Relaxed structures from a DFT study of a free-standing 2.97 nm thick (0001) film of Co (P63/mmc); 15 atomic layers

They can include metastable forms, forms that only their symmetry keeps from distorting, and reference structures, such as a clean host or a free molecule. Many lattices were held, and may come from another functional.

A film (15 Co atoms, net moment 23.8 μB), relaxed in PBEsol:
15
Lattice="2.454 0 0 1.227 2.1252 0 0 0 42.7" pbc="T T F"
Co 1.227 0.708 7.512
Co 2.454 1.417 9.437
Co 1.227 0.708 11.45
Co 2.454 1.417 13.418
Co 1.227 0.708 15.406
Co 2.454 1.417 17.386
Co 1.227 0.708 19.368
Co 2.454 1.417 21.35
Co 1.227 0.708 23.332
Co 2.454 1.417 25.314
Co 1.227 0.708 27.294
Co 2.454 1.417 29.282
Co 1.227 0.708 31.25
Co 2.454 1.417 33.263
Co 1.227 0.708 35.188
